Relaxed structures: Fm-3m Pt(110) on Cmce BaSiN2(010)

4 cells of Pt(110) on 1 of BaSiN2(010), with [1-10] along [100]; the film is strained by +0.6% and −3.8% in the plane and +3.1% along its normal. The learned potential PET-MAD placed the film on the substrate, for up to three pairs of terminations. DFT then relaxed up to 6 Å on each side of the interface, with the rest of the substrate held and the rest of the film rigid, and the same atoms of each slab alone.

The interface (16 Ba, 32 N, 36 Pt and 16 Si atoms), relaxed in r2SCAN+rVV10:
100
Lattice="5.5994 0 0 0 7.5741 0 0 0 48" pbc="T T F"
Ba 2.805 0.371 6.634
Ba 0.004 3.434 6.627
N 0 0.67 7.342
N 2.801 3.132 7.344
N 1.401 5.685 7.43
N 4.201 5.688 7.426
Si 2.802 4.818 7.908
Si 0.002 6.558 7.908
Si 0.003 1.087 9.068
Si 2.803 2.716 9.07
N 1.403 1.901 9.632
N 4.201 1.9 9.633
N 2.803 4.391 9.641
N 0.002 6.987 9.639
Ba 0.001 4.317 10.364
Ba 2.803 7.06 10.361
Ba 0 0.492 12.31
Ba 2.8 3.295 12.31
N 2.8 0.611 13.026
N 0 3.176 13.026
N 1.4 5.681 13.076
N 4.2 5.681 13.076
Si 0 4.85 13.62
Si 2.8 6.511 13.62
Si 2.8 1.063 14.741
Si 0 2.724 14.741
N 1.4 1.893 15.286
N 4.2 1.893 15.286
N 0 4.398 15.336
N 2.8 6.963 15.336
Ba 2.8 4.279 16.052
Ba 0 7.082 16.052
Ba 2.8 0.492 17.996
Ba 0 3.295 17.996
N 0 0.611 18.712
N 2.8 3.176 18.712
N 1.4 5.681 18.761
N 4.2 5.681 18.761
Si 2.8 4.85 19.306
Si 0 6.511 19.306
Si 0 1.063 20.427
Si 2.8 2.724 20.427
N 1.4 1.893 20.972
N 4.2 1.893 20.972
N 2.8 4.398 21.021
N 0 6.963 21.021
Ba 0 4.279 21.737
Ba 2.8 7.082 21.737
Ba 5.586 0.515 23.72
Ba 2.786 3.254 23.717
N 2.773 0.576 24.387
N 5.573 3.189 24.387
N 1.383 5.663 24.362
N 4.183 5.677 24.362
Si 5.579 4.877 24.962
Si 2.779 6.462 24.96
Si 2.765 0.991 26.137
Si 5.564 2.773 26.138
N 1.359 1.874 26.547
N 4.16 1.889 26.547
N 5.571 4.442 26.66
N 2.771 6.895 26.66
Ba 2.756 4.163 27.558
Ba 5.555 7.171 27.56
Pt 1.204 1.881 29.99
Pt 4.004 1.865 29.99
Pt 1.197 5.647 30.149
Pt 3.998 5.672 30.149
Pt 2.587 0.004 31.344
Pt 5.387 3.74 31.345
Pt 5.399 0.005 31.361
Pt 2.599 3.74 31.361
Pt 1.185 1.874 32.805
Pt 3.985 1.87 32.805
Pt 1.184 5.658 32.876
Pt 3.984 5.66 32.876
Pt 2.582 3.75 34.256
Pt 5.381 3.751 34.255
Pt 2.582 7.567 34.255
Pt 5.381 7.567 34.256
Pt 1.182 1.872 35.675
Pt 3.982 1.872 35.675
Pt 1.182 5.659 35.675
Pt 3.982 5.659 35.675
Pt 2.583 3.766 37.087
Pt 5.383 3.766 37.087
Pt 2.583 7.553 37.087
Pt 5.383 7.553 37.087
Pt 1.184 1.873 38.531
Pt 3.984 1.873 38.531
Pt 1.184 5.66 38.531
Pt 3.984 5.66 38.531
Pt 2.586 3.766 40.027
Pt 5.386 3.766 40.027
Pt 2.586 7.553 40.027
Pt 5.386 7.553 40.027
Pt 1.189 1.873 41.295
Pt 3.989 1.873 41.295
Pt 1.189 5.66 41.295
Pt 3.989 5.66 41.295

The slab of Cmce BaSiN2(010) alone (16 Ba, 32 N and 16 Si atoms), relaxed in r2SCAN+rVV10:
64
Lattice="5.5994 0 0 0 7.5741 0 0 0 34.56" pbc="T T F"
Ba 2.805 0.371 6.893
Ba 0.004 3.434 6.886
N 0 0.67 7.601
N 2.801 3.132 7.602
N 1.401 5.685 7.688
N 4.201 5.688 7.685
Si 2.802 4.818 8.167
Si 0.002 6.558 8.166
Si 0.003 1.087 9.327
Si 2.803 2.716 9.329
N 1.403 1.901 9.89
N 4.201 1.9 9.891
N 2.803 4.391 9.899
N 0.002 6.987 9.897
Ba 0.001 4.317 10.622
Ba 2.803 7.06 10.62
Ba 0 0.492 12.569
Ba 2.8 3.295 12.569
N 2.8 0.611 13.285
N 0 3.176 13.285
N 1.4 5.681 13.334
N 4.2 5.681 13.334
Si 0 4.85 13.879
Si 2.8 6.511 13.879
Si 2.8 1.063 15
Si 0 2.724 15
N 1.4 1.893 15.545
N 4.2 1.893 15.545
N 0 4.398 15.594
N 2.8 6.963 15.594
Ba 2.8 4.279 16.31
Ba 0 7.082 16.31
Ba 2.8 0.492 18.254
Ba 0 3.295 18.254
N 0 0.611 18.97
N 2.8 3.176 18.97
N 1.4 5.681 19.02
N 4.2 5.681 19.02
Si 2.8 4.85 19.564
Si 0 6.511 19.564
Si 0 1.063 20.685
Si 2.8 2.724 20.685
N 1.4 1.893 21.23
N 4.2 1.893 21.23
N 2.8 4.398 21.28
N 0 6.963 21.28
Ba 0 4.279 21.995
Ba 2.8 7.082 21.995
Ba 5.597 0.507 23.935
Ba 2.797 3.265 23.933
N 2.795 0.588 24.665
N 5.594 3.182 24.666
N 1.397 5.669 24.689
N 4.197 5.674 24.689
Si 5.596 4.85 25.24
Si 2.796 6.493 25.239
Si 2.793 1.019 26.399
Si 5.593 2.749 26.4
N 1.392 1.882 26.872
N 4.192 1.885 26.872
N 5.594 4.429 26.967
N 2.794 6.913 26.966
Ba 2.792 4.152 27.59
Ba 5.593 7.19 27.591

The strained slab of Fm-3m Pt(110) alone (36 Pt atoms), relaxed in r2SCAN+rVV10:
36
Lattice="5.5994 0 0 0 7.5741 0 0 0 25.6" pbc="T T F"
Pt 1.152 1.867 7.228
Pt 3.952 1.867 7.228
Pt 1.152 5.654 7.228
Pt 3.952 5.654 7.228
Pt 2.551 3.76 8.499
Pt 5.35 3.76 8.499
Pt 2.551 7.547 8.498
Pt 5.35 7.547 8.497
Pt 1.149 1.866 9.981
Pt 3.949 1.866 9.981
Pt 1.149 5.654 9.981
Pt 3.949 5.654 9.981
Pt 2.549 3.76 11.39
Pt 5.348 3.76 11.39
Pt 2.549 7.547 11.39
Pt 5.348 7.547 11.39
Pt 1.149 1.867 12.805
Pt 3.949 1.867 12.805
Pt 1.149 5.654 12.805
Pt 3.949 5.654 12.805
Pt 2.55 3.761 14.217
Pt 5.349 3.761 14.217
Pt 2.55 7.548 14.217
Pt 5.349 7.548 14.217
Pt 1.151 1.868 15.661
Pt 3.95 1.868 15.661
Pt 1.151 5.655 15.661
Pt 3.95 5.655 15.661
Pt 2.553 3.761 17.157
Pt 5.353 3.761 17.157
Pt 2.553 7.548 17.157
Pt 5.353 7.548 17.157
Pt 1.156 1.868 18.425
Pt 3.956 1.868 18.425
Pt 1.156 5.655 18.425
Pt 3.956 5.655 18.425
